Relaxed structures from a DFT study of S at the coincidence interface of Rh(111) with N-terminated wurtzite AlN(000-1)

They can include metastable forms and reference structures, such as a clean host or a free molecule. Learned potentials proposed many of the starting structures, and made any amorphous part.

A periodic cell (Al36N36Rh83S), relaxed in r2SCAN with the first 30 atoms held:
156
Lattice="8.0621 4.6547 0 -8.0621 4.6547 0 0 0 25.6194" pbc="T T T"
N -0.891 1.541 21.264
N -3.59 3.099 21.264
N 1.785 3.099 21.264
N -6.266 4.657 21.264
N -0.891 4.657 21.264
N 4.484 4.657 21.264
N -3.579 6.196 21.264
N 1.796 6.196 21.264
N -0.902 7.754 21.264
Al -2.676 1.566 21.894
Al 2.699 1.566 21.894
Al -0.02 3.099 21.894
Al 5.354 3.098 21.894
Al -2.676 4.632 21.894
Al 2.699 4.632 21.894
Al 0.011 6.221 21.894
Al 2.667 7.753 21.894
Al 0.012 9.287 21.894
Rh -1.791 3.099 24.238
Rh 3.584 3.099 24.238
Rh 0.897 7.754 24.238
Rh -0.451 0.773 24.287
Rh -4.474 3.101 24.287
Rh 0.9 3.101 24.287
Rh -5.821 5.422 24.287
Rh -3.138 5.429 24.287
Rh -0.447 5.422 24.287
Rh 2.237 5.428 24.287
Rh 4.928 5.422 24.287
Rh -1.787 7.756 24.287
Rh -3.123 2.305 0.84
Rh -0.44 2.342 0.84
Rh 2.252 2.307 0.839
Rh -7.187 4.647 0.84
Rh -1.814 4.647 0.84
Rh 3.562 4.646 0.839
Rh -3.129 6.996 0.839
Rh -0.437 6.96 0.84
Rh 2.247 6.995 0.841
Rh 0.896 4.649 0.852
Rh 6.269 4.648 0.852
Rh -4.48 4.65 0.852
Rh -1.784 1.548 3.023
Rh 0.894 1.546 3.021
Rh -5.827 3.879 3.024
Rh -3.137 3.867 3.022
Rh -0.452 3.879 3.022
Rh 2.237 3.868 3.023
Rh 4.923 3.88 3.023
Rh -4.472 6.202 3.023
Rh -1.789 6.201 3.021
Rh 0.902 6.203 3.024
Rh 3.583 6.204 3.021
Rh -0.449 8.523 3.025
Rh -0.445 0.773 5.217
Rh -4.48 3.094 5.217
Rh -1.793 3.098 5.215
Rh 0.896 3.096 5.216
Rh 3.582 3.097 5.213
Rh -5.828 5.421 5.216
Rh -3.136 5.427 5.215
Rh -0.453 5.427 5.216
Rh 2.238 5.431 5.216
Rh 4.924 5.424 5.216
Rh -1.787 7.751 5.216
Rh 0.895 7.752 5.224
Rh -3.135 2.316 7.408
Rh -0.443 2.325 7.407
Rh 2.235 2.317 7.392
Rh -4.477 4.632 7.396
Rh -7.162 4.651 7.422
Rh -1.798 4.652 7.407
Rh 0.879 4.657 7.397
Rh 3.58 4.655 7.392
Rh 6.285 4.661 7.397
Rh -3.13 6.976 7.391
Rh -0.452 6.98 7.422
Rh 2.237 6.972 7.422
Rh -1.738 1.541 9.595
Rh 0.896 1.54 9.644
Rh -3.167 3.828 9.594
Rh -5.834 3.907 9.612
Rh -0.473 3.923 9.594
Rh 2.193 3.858 9.559
Rh 4.934 3.92 9.557
Rh -4.443 6.169 9.559
Rh -1.788 6.205 9.643
Rh 0.93 6.192 9.613
Rh 3.577 6.203 9.644
Rh -0.473 8.502 9.612
S 3.581 3.097 11.313
Rh -1.794 3.098 11.677
Rh 0.894 7.752 11.702
Rh -0.359 0.637 11.812
Rh -4.64 3.085 11.812
Rh 0.688 3.107 11.835
Rh 2.464 5.099 11.85
Rh -3.045 5.242 11.835
Rh -0.381 5.57 11.813
Rh 5.037 5.596 11.836
Rh -5.656 5.786 11.851
Rh -2.191 7.718 11.85
N -0.008 0.008 13.825
N -5.361 3.097 13.826
N -0.01 6.189 13.826
N 0.024 3.098 13.859
N -2.701 4.671 13.858
N 2.681 4.671 13.905
N -5.392 6.186 13.906
N 5.361 6.179 13.859
N -2.668 7.746 13.906
Al -0.898 1.548 14.382
Al -3.582 3.098 14.382
Al 1.803 3.103 14.412
Al -6.275 4.643 14.383
Al -0.898 4.647 14.383
Al 4.475 4.636 14.412
Al -3.595 6.209 14.412
Al 1.786 6.207 14.383
Al -0.89 7.753 14.383
N -0.898 1.55 16.291
N -3.579 3.098 16.291
N 1.795 3.1 16.314
N -6.277 4.639 16.294
N -0.899 4.646 16.291
N 4.477 4.645 16.314
N -3.587 6.204 16.314
N 1.784 6.212 16.294
N -0.884 7.753 16.294
Al 0 3.099 16.878
Al -2.688 4.65 16.878
Al 2.684 4.656 16.879
Al -5.379 6.196 16.879
Al -0.001 6.201 16.879
Al 5.375 6.201 16.878
Al -2.681 7.752 16.879
Al 2.687 7.753 16.878
Al 0 9.305 16.879
N -0.002 3.099 18.779
N -2.686 4.648 18.779
N 2.687 4.652 18.781
N -5.376 6.2 18.781
N 0 6.201 18.779
N 5.376 6.204 18.779
N -2.685 7.753 18.781
N 2.688 7.753 18.779
N 0 9.305 18.779
Al -0.895 1.546 19.362
Al -3.585 3.098 19.362
Al 1.789 3.099 19.359
Al -6.269 4.651 19.362
Al -0.895 4.652 19.362
Al 4.481 4.652 19.359
Al -3.582 6.199 19.359
Al 1.793 6.2 19.362
Al -0.897 7.753 19.362

A periodic cell (Al36N36Rh83S), relaxed in r2SCAN with the first 30 atoms held:
156
Lattice="8.0621 4.6547 0 -8.0621 4.6547 0 0 0 25.6194" pbc="T T T"
N -0.891 1.541 21.264
N -3.59 3.099 21.264
N 1.785 3.099 21.264
N -6.266 4.657 21.264
N -0.891 4.657 21.264
N 4.484 4.657 21.264
N -3.579 6.196 21.264
N 1.796 6.196 21.264
N -0.902 7.754 21.264
Al -2.676 1.566 21.894
Al 2.699 1.566 21.894
Al -0.02 3.099 21.894
Al 5.354 3.098 21.894
Al -2.676 4.632 21.894
Al 2.699 4.632 21.894
Al 0.011 6.221 21.894
Al 2.667 7.753 21.894
Al 0.012 9.287 21.894
Rh -1.791 3.099 24.238
Rh 3.584 3.099 24.238
Rh 0.897 7.754 24.238
Rh -0.451 0.773 24.287
Rh -4.474 3.101 24.287
Rh 0.9 3.101 24.287
Rh -5.821 5.422 24.287
Rh -3.138 5.429 24.287
Rh -0.447 5.422 24.287
Rh 2.237 5.428 24.287
Rh 4.928 5.422 24.287
Rh -1.787 7.756 24.287
Rh -3.083 2.306 0.838
Rh -0.402 2.34 0.841
Rh 2.29 2.305 0.84
Rh -7.148 4.646 0.842
Rh -1.773 4.645 0.841
Rh 3.602 4.645 0.842
Rh -3.089 6.994 0.844
Rh -0.397 6.958 0.84
Rh 2.285 6.994 0.842
Rh -4.439 4.648 0.855
Rh 0.934 4.647 0.854
Rh 6.31 4.649 0.853
Rh -1.713 1.546 3.026
Rh 0.971 1.544 3.021
Rh -5.754 3.876 3.026
Rh -3.067 3.867 3.027
Rh -0.38 3.877 3.027
Rh 2.309 3.865 3.026
Rh 4.995 3.878 3.026
Rh -4.399 6.198 3.031
Rh -1.719 6.202 3.023
Rh 0.974 6.201 3.028
Rh 3.656 6.201 3.021
Rh -0.378 8.521 3.026
Rh -0.345 0.772 5.22
Rh -4.374 3.095 5.226
Rh -1.693 3.094 5.223
Rh 0.999 3.093 5.217
Rh 3.686 3.096 5.22
Rh -5.715 5.42 5.225
Rh -3.033 5.425 5.223
Rh -0.348 5.422 5.22
Rh 2.346 5.425 5.221
Rh 5.031 5.427 5.213
Rh 0.995 7.744 5.213
Rh -1.689 7.752 5.225
Rh -3.002 2.326 7.427
Rh -0.321 2.316 7.403
Rh 2.373 2.318 7.4
Rh -7.036 4.632 7.391
Rh -4.348 4.644 7.435
Rh 6.411 4.649 7.42
Rh -1.667 4.653 7.4
Rh 1.035 4.654 7.402
Rh 3.736 4.658 7.396
Rh -3.007 6.973 7.415
Rh -0.319 6.969 7.417
Rh 2.37 6.969 7.413
Rh 1.033 1.51 9.58
Rh -1.617 1.559 9.646
Rh -2.969 3.832 9.649
Rh -5.673 3.903 9.586
Rh -0.3 3.916 9.557
Rh 2.449 3.855 9.571
Rh 5.108 3.922 9.583
Rh -4.274 6.175 9.631
Rh -1.652 6.174 9.621
Rh 1.082 6.197 9.62
Rh 3.746 6.2 9.635
Rh -0.296 8.478 9.618
S 1.153 3.042 11.305
Rh -1.672 7.743 11.749
Rh 1.108 7.763 11.716
Rh -4.465 3.098 11.774
Rh 3.921 3.119 11.752
Rh -2.871 5.198 11.836
Rh 2.405 5.223 11.819
Rh -5.665 5.669 11.826
Rh 5.161 5.671 11.843
Rh -0.281 0.581 11.859
Rh -1.036 3.059 11.936
Rh -0.263 5.593 11.856
N 5.246 3.092 13.744
N 2.579 7.753 13.775
N 2.544 1.541 13.865
N -0.213 3.091 13.923
N -2.822 4.682 13.875
N 2.543 4.658 13.858
N 7.936 4.673 13.889
N -0.124 6.17 13.884
N 5.238 6.167 13.883
Al 1.618 3.099 14.35
Al -1.046 1.531 14.449
Al -3.689 3.1 14.374
Al -6.383 4.644 14.381
Al 4.341 4.632 14.376
Al -1.044 4.655 14.438
Al -3.722 6.212 14.379
Al 1.678 6.207 14.383
Al -1.014 7.748 14.37
N -0.997 1.536 16.339
N -3.671 3.097 16.285
N 1.684 3.098 16.271
N -6.36 4.637 16.291
N 4.381 4.633 16.286
N -0.997 4.656 16.333
N -3.681 6.214 16.288
N 1.702 6.213 16.291
N -0.993 7.75 16.278
Al 2.591 1.55 16.862
Al -0.097 3.097 16.883
Al 5.286 3.097 16.882
Al 2.591 4.645 16.862
Al 7.976 4.64 16.88
Al -2.786 4.656 16.882
Al -0.086 6.206 16.879
Al 5.274 6.192 16.883
Al 2.606 7.752 16.881
N 2.634 1.549 18.768
N -0.052 3.098 18.783
N 5.325 3.098 18.779
N 2.634 4.647 18.768
N 8.014 4.643 18.779
N -2.744 4.65 18.781
N -0.048 6.206 18.779
N 5.317 6.2 18.781
N 2.638 7.753 18.779
Al -0.942 1.542 19.357
Al -3.632 3.098 19.366
Al 1.741 3.098 19.361
Al 4.43 4.65 19.362
Al -6.314 4.652 19.36
Al -0.942 4.654 19.358
Al -3.633 6.201 19.361
Al 1.748 6.198 19.36
Al -0.943 7.752 19.366

A periodic cell (Al36N36Rh84S), relaxed in r2SCAN with the first 30 atoms held:
157
Lattice="8.0621 4.6547 0 -8.0621 4.6547 0 0 0 25.6194" pbc="T T T"
N -0.891 1.541 21.264
N -3.59 3.099 21.264
N 1.785 3.099 21.264
N -6.266 4.657 21.264
N -0.891 4.657 21.264
N 4.484 4.657 21.264
N -3.579 6.196 21.264
N 1.796 6.196 21.264
N -0.902 7.754 21.264
Al -2.676 1.566 21.894
Al 2.699 1.566 21.894
Al -0.02 3.099 21.894
Al 5.354 3.098 21.894
Al -2.676 4.632 21.894
Al 2.699 4.632 21.894
Al 0.011 6.221 21.894
Al 2.667 7.753 21.894
Al 0.012 9.287 21.894
Rh -1.791 3.099 24.238
Rh 3.584 3.099 24.238
Rh 0.897 7.754 24.238
Rh -0.451 0.773 24.287
Rh -4.474 3.101 24.287
Rh 0.9 3.101 24.287
Rh -5.821 5.422 24.287
Rh -3.138 5.429 24.287
Rh -0.447 5.422 24.287
Rh 2.237 5.428 24.287
Rh 4.928 5.422 24.287
Rh -1.787 7.756 24.287
Rh -3.132 2.304 0.832
Rh -0.45 2.338 0.83
Rh 2.244 2.303 0.829
Rh -7.194 4.645 0.828
Rh -4.488 4.647 0.842
Rh -1.819 4.645 0.831
Rh 0.887 4.646 0.843
Rh 3.555 4.644 0.832
Rh 6.263 4.647 0.842
Rh -3.135 6.994 0.831
Rh -0.442 6.959 0.828
Rh 2.238 6.994 0.828
Rh -1.802 1.543 3.007
Rh 0.881 1.542 3.001
Rh -5.841 3.874 3.007
Rh -3.153 3.864 3.006
Rh -0.465 3.873 3.009
Rh 2.224 3.86 3.005
Rh 4.91 3.875 3.007
Rh -4.486 6.197 3.006
Rh -1.806 6.196 2.999
Rh 0.888 6.194 3.004
Rh 3.568 6.196 3.003
Rh -0.465 8.517 3.008
Rh -0.472 0.766 5.183
Rh -4.5 3.089 5.189
Rh -1.815 3.093 5.193
Rh 0.871 3.097 5.198
Rh 3.56 3.094 5.193
Rh -5.842 5.425 5.186
Rh -3.153 5.42 5.196
Rh -0.473 5.418 5.192
Rh 2.219 5.414 5.191
Rh 4.904 5.419 5.198
Rh -1.817 7.744 5.188
Rh 0.872 7.741 5.184
Rh -7.192 4.639 7.333
Rh -3.177 2.323 7.38
Rh -0.496 2.309 7.364
Rh 2.228 2.322 7.364
Rh -1.813 4.641 7.373
Rh 0.864 4.639 7.407
Rh 3.559 4.643 7.372
Rh -4.483 4.672 7.363
Rh 6.234 4.656 7.38
Rh 2.193 6.942 7.355
Rh -3.151 6.974 7.384
Rh -0.474 6.956 7.362
Rh -5.729 3.795 9.444
Rh 0.864 1.646 9.497
Rh -0.593 8.44 9.51
Rh -1.828 1.532 9.577
Rh -3.163 3.849 9.577
Rh -0.511 3.883 9.581
Rh 2.195 3.855 9.571
Rh 4.867 3.897 9.572
Rh -4.464 6.203 9.611
Rh -1.836 6.17 9.601
Rh 0.882 6.169 9.611
Rh 3.544 6.169 9.597
S -7.13 4.592 10.865
Rh -1.843 3.06 11.683
Rh 3.517 3.18 11.669
Rh -0.52 5.4 11.745
Rh -4.656 3.08 11.833
Rh 0.728 3.1 11.84
Rh -3.107 5.269 11.838
Rh 2.224 5.327 11.818
Rh 4.855 5.507 11.789
Rh -2.02 7.683 11.839
Rh -5.636 5.634 12.013
Rh -0.658 0.693 12.053
Rh 0.736 7.519 12.091
N 2.706 4.666 13.845
N 0.029 6.22 13.839
N 5.411 6.182 13.838
N -5.325 3.101 13.895
N 0.051 3.114 13.886
N -2.673 4.68 13.864
N -2.649 7.747 13.887
N 0.002 0.016 13.991
N -5.365 6.183 13.98
Al -3.539 3.101 14.383
Al 1.821 3.116 14.419
Al 4.506 4.647 14.391
Al -0.869 4.663 14.382
Al -3.558 6.21 14.431
Al 1.831 6.199 14.42
Al -0.868 1.589 14.471
Al -6.25 4.63 14.475
Al -0.894 7.757 14.451
N -0.884 1.57 16.349
N -3.553 3.101 16.299
N 1.816 3.11 16.324
N -0.877 4.66 16.293
N 4.494 4.652 16.302
N -3.565 6.211 16.33
N 1.808 6.208 16.315
N -0.879 7.752 16.341
N -6.257 4.64 16.356
Al -2.679 1.551 16.899
Al -5.346 3.096 16.899
Al 0.022 3.12 16.9
Al -8.052 4.655 16.907
Al -2.667 4.655 16.887
Al 2.708 4.656 16.897
Al -5.358 6.207 16.898
Al 0.018 6.203 16.9
Al -2.675 7.759 16.903
N -2.68 1.55 18.791
N -5.361 3.098 18.791
N 0.01 3.108 18.792
N -8.055 4.654 18.798
N -2.674 4.651 18.784
N 2.7 4.654 18.789
N -5.365 6.206 18.792
N 0.012 6.203 18.791
N -2.681 7.759 18.794
Al -0.886 1.551 19.368
Al -3.574 3.102 19.371
Al 1.8 3.103 19.369
Al -6.26 4.654 19.366
Al -0.886 4.656 19.373
Al 4.489 4.655 19.373
Al -3.573 6.201 19.367
Al 1.804 6.202 19.371
Al -0.89 7.756 19.369

A periodic cell (Al36N36Rh83S), relaxed in r2SCAN with the first 30 atoms held:
156
Lattice="8.0621 4.6547 0 -8.0621 4.6547 0 0 0 25.6194" pbc="T T T"
N -0.891 1.541 21.264
N -3.59 3.099 21.264
N 1.785 3.099 21.264
N -6.266 4.657 21.264
N -0.891 4.657 21.264
N 4.484 4.657 21.264
N -3.579 6.196 21.264
N 1.796 6.196 21.264
N -0.902 7.754 21.264
Al -2.676 1.566 21.894
Al 2.699 1.566 21.894
Al -0.02 3.099 21.894
Al 5.354 3.098 21.894
Al -2.676 4.632 21.894
Al 2.699 4.632 21.894
Al 0.011 6.221 21.894
Al 2.667 7.753 21.894
Al 0.012 9.287 21.894
Rh -1.791 3.099 24.238
Rh 3.584 3.099 24.238
Rh 0.897 7.754 24.238
Rh -0.451 0.773 24.287
Rh -4.474 3.101 24.287
Rh 0.9 3.101 24.287
Rh -5.821 5.422 24.287
Rh -3.138 5.429 24.287
Rh -0.447 5.422 24.287
Rh 2.237 5.428 24.287
Rh 4.928 5.422 24.287
Rh -1.787 7.756 24.287
Rh -3.124 2.302 0.843
Rh -0.442 2.336 0.844
Rh 2.25 2.302 0.845
Rh -7.188 4.643 0.843
Rh -1.812 4.642 0.84
Rh 3.562 4.643 0.844
Rh -3.131 6.991 0.843
Rh -0.437 6.958 0.844
Rh 2.247 6.992 0.843
Rh -4.48 4.646 0.856
Rh 0.894 4.645 0.855
Rh 6.269 4.644 0.855
Rh -1.788 1.54 3.027
Rh 0.896 1.54 3.023
Rh -5.828 3.87 3.032
Rh -3.139 3.859 3.026
Rh -0.452 3.87 3.031
Rh 2.236 3.859 3.029
Rh 4.923 3.871 3.031
Rh -4.47 6.191 3.041
Rh -1.793 6.195 3.019
Rh 0.898 6.194 3.026
Rh 3.575 6.191 3.035
Rh -0.452 8.522 3.039
Rh -0.449 0.756 5.223
Rh -4.48 3.089 5.229
Rh -1.791 3.086 5.223
Rh 0.89 3.085 5.227
Rh 3.578 3.091 5.227
Rh -5.829 5.413 5.233
Rh -3.143 5.417 5.217
Rh -0.452 5.414 5.219
Rh 2.239 5.417 5.224
Rh 4.928 5.415 5.227
Rh -1.797 7.739 5.233
Rh 0.893 7.739 5.226
Rh -3.127 2.315 7.415
Rh -0.448 2.31 7.425
Rh 2.22 2.321 7.421
Rh -7.167 4.632 7.415
Rh -4.477 4.637 7.44
Rh -1.779 4.628 7.382
Rh 0.892 4.632 7.423
Rh 3.585 4.64 7.415
Rh 6.267 4.632 7.438
Rh -3.141 6.953 7.422
Rh -0.451 6.95 7.417
Rh 2.239 6.959 7.419
Rh -1.751 1.514 9.599
Rh 0.886 1.522 9.609
Rh -3.138 3.827 9.605
Rh 2.201 3.844 9.588
Rh -5.84 3.899 9.611
Rh 4.898 3.883 9.611
Rh -4.466 6.19 9.61
Rh -1.783 6.16 9.623
Rh 0.939 6.185 9.607
Rh 3.572 6.202 9.618
Rh -0.487 8.482 9.608
S -0.799 4.093 10.215
Rh 3.552 3.087 11.704
Rh 0.886 7.779 11.707
Rh -0.414 0.667 11.793
Rh -1.869 3.026 11.846
Rh -4.624 3.091 11.821
Rh 0.757 3.096 11.777
Rh -3.117 5.332 11.84
Rh 2.277 5.321 11.799
Rh -5.781 5.517 11.812
Rh 4.934 5.48 11.781
Rh -1.95 7.753 11.83
Rh -0.418 5.615 11.877
N -0.01 0.022 13.83
N 2.67 1.544 13.829
N -2.692 1.565 13.803
N -5.358 3.106 13.841
N 0.014 3.112 13.832
N 2.678 4.681 13.828
N -2.703 4.688 13.862
N -0.01 6.193 13.889
N -2.661 7.77 13.851
Al -0.894 1.561 14.373
Al -3.586 3.119 14.387
Al 1.794 3.114 14.366
Al -6.276 4.656 14.376
Al -0.903 4.654 14.4
Al 4.479 4.668 14.363
Al -3.593 6.229 14.382
Al 1.789 6.215 14.386
Al -0.886 7.767 14.391
N -0.899 1.561 16.282
N -3.578 3.108 16.29
N 1.797 3.109 16.279
N -0.902 4.649 16.301
N -6.274 4.654 16.285
N 4.478 4.661 16.275
N -3.59 6.221 16.29
N 1.792 6.216 16.293
N -0.889 7.766 16.296
Al 0 0.008 16.873
Al -2.688 1.555 16.872
Al 2.683 1.556 16.87
Al -5.373 3.107 16.874
Al 0.003 3.105 16.873
Al 5.376 3.112 16.869
Al -2.692 4.664 16.875
Al 2.689 4.661 16.868
Al 0 6.208 16.872
N 0.001 0.002 18.774
N -2.686 1.553 18.773
N 2.687 1.553 18.772
N -5.375 3.105 18.775
N 0.001 3.103 18.774
N 5.374 3.106 18.772
N -2.689 4.656 18.775
N 2.689 4.654 18.771
N 0.001 6.207 18.774
Al -0.894 1.55 19.361
Al -3.585 3.104 19.36
Al 1.791 3.104 19.36
Al -6.269 4.658 19.361
Al -0.895 4.657 19.359
Al 4.481 4.657 19.361
Al -3.583 6.207 19.359
Al 1.793 6.204 19.359
Al -0.898 7.758 19.358

A periodic cell (Al36N36Rh83S), relaxed in r2SCAN with the first 30 atoms held:
156
Lattice="8.0621 4.6547 0 -8.0621 4.6547 0 0 0 25.6194" pbc="T T T"
N -0.891 1.541 21.264
N -3.59 3.099 21.264
N 1.785 3.099 21.264
N -6.266 4.657 21.264
N -0.891 4.657 21.264
N 4.484 4.657 21.264
N -3.579 6.196 21.264
N 1.796 6.196 21.264
N -0.902 7.754 21.264
Al -2.676 1.566 21.894
Al 2.699 1.566 21.894
Al -0.02 3.099 21.894
Al 5.354 3.098 21.894
Al -2.676 4.632 21.894
Al 2.699 4.632 21.894
Al 0.011 6.221 21.894
Al 2.667 7.753 21.894
Al 0.012 9.287 21.894
Rh -1.791 3.099 24.238
Rh 3.584 3.099 24.238
Rh 0.897 7.754 24.238
Rh -0.451 0.773 24.287
Rh -4.474 3.101 24.287
Rh 0.9 3.101 24.287
Rh -5.821 5.422 24.287
Rh -3.138 5.429 24.287
Rh -0.447 5.422 24.287
Rh 2.237 5.428 24.287
Rh 4.928 5.422 24.287
Rh -1.787 7.756 24.287
Rh -3.124 2.307 0.842
Rh -0.443 2.341 0.841
Rh 2.25 2.307 0.841
Rh -7.187 4.646 0.84
Rh -1.814 4.647 0.842
Rh 3.563 4.647 0.842
Rh -3.129 6.997 0.842
Rh -0.436 6.96 0.842
Rh 2.245 6.995 0.842
Rh -4.48 4.649 0.855
Rh 0.894 4.65 0.854
Rh 6.269 4.649 0.855
Rh -1.79 1.547 3.025
Rh 0.894 1.547 3.021
Rh -5.826 3.877 3.026
Rh -3.134 3.867 3.037
Rh -0.451 3.879 3.023
Rh 2.237 3.871 3.026
Rh 4.917 3.876 3.037
Rh -4.476 6.2 3.023
Rh -1.794 6.202 3.024
Rh 0.9 6.207 3.037
Rh 3.581 6.202 3.025
Rh -0.453 8.525 3.023
Rh -0.449 0.772 5.218
Rh -4.486 3.095 5.231
Rh -1.801 3.1 5.214
Rh 0.894 3.097 5.218
Rh 3.586 3.102 5.214
Rh -5.828 5.425 5.217
Rh -3.139 5.428 5.224
Rh -0.453 5.423 5.224
Rh 2.241 5.423 5.23
Rh 4.923 5.43 5.231
Rh 0.893 7.746 5.214
Rh -1.791 7.752 5.225
Rh -3.138 2.324 7.429
Rh -0.445 2.318 7.38
Rh 2.23 2.321 7.383
Rh 0.896 4.637 7.432
Rh 3.582 4.649 7.428
Rh -7.168 4.658 7.382
Rh -4.495 4.655 7.433
Rh -1.8 4.651 7.408
Rh 6.278 4.659 7.432
Rh -3.134 6.982 7.407
Rh -0.449 6.972 7.407
Rh 2.236 6.977 7.429
Rh -1.648 1.547 9.606
Rh -3.17 3.847 9.603
Rh 2.17 3.757 9.602
Rh -0.493 3.936 9.592
Rh 4.917 3.915 9.605
Rh -5.896 3.996 9.606
Rh -4.41 6.208 9.592
Rh -1.796 6.201 9.63
Rh 0.93 6.187 9.604
Rh 3.579 6.201 9.633
Rh -0.483 8.46 9.592
S 0.883 1.534 10.263
Rh -1.817 3.091 11.694
Rh 3.581 3.116 11.694
Rh 0.908 7.734 11.695
Rh -4.597 3.099 11.804
Rh -3.063 5.314 11.82
Rh 2.292 5.324 11.803
Rh -0.396 5.546 11.82
Rh 4.982 5.524 11.805
Rh -1.931 7.742 11.822
Rh -0.431 0.62 11.876
Rh 0.754 3.15 11.867
Rh -5.713 5.514 11.872
N -5.358 3.096 13.837
N -2.696 4.668 13.841
N 2.681 4.663 13.835
N -0.012 6.184 13.841
N 5.366 6.187 13.836
N -2.665 7.75 13.843
N -0.018 0.015 13.876
N 0.028 3.103 13.873
N -5.384 6.175 13.873
Al -0.903 1.562 14.399
Al -3.58 3.099 14.375
Al 1.808 3.097 14.398
Al -6.279 4.635 14.4
Al -0.9 4.647 14.386
Al 4.479 4.646 14.375
Al -3.583 6.206 14.386
Al 1.789 6.202 14.374
Al -0.891 7.749 14.388
N -0.9 1.555 16.301
N -3.577 3.098 16.286
N 1.802 3.098 16.3
N -6.275 4.641 16.301
N -0.9 4.645 16.293
N 4.477 4.644 16.286
N -3.584 6.207 16.293
N 1.789 6.206 16.285
N -0.889 7.751 16.294
Al 0.004 3.101 16.877
Al -2.688 4.651 16.875
Al 2.689 4.653 16.875
Al -5.373 6.197 16.878
Al 0 6.199 16.875
Al 5.371 6.2 16.875
Al 2.691 7.749 16.875
Al -2.685 7.753 16.875
Al -0.003 9.306 16.878
N 0.001 3.099 18.777
N -2.687 4.649 18.776
N 2.689 4.651 18.775
N -5.373 6.201 18.777
N 0.002 6.202 18.776
N 5.374 6.202 18.775
N -2.687 7.754 18.776
N 2.688 7.752 18.775
N 0 9.305 18.778
Al -0.895 1.546 19.361
Al -3.585 3.098 19.361
Al 1.791 3.099 19.361
Al -6.269 4.651 19.361
Al -0.894 4.652 19.361
Al 4.481 4.652 19.362
Al -3.581 6.2 19.361
Al 1.794 6.2 19.362
Al -0.897 7.753 19.361
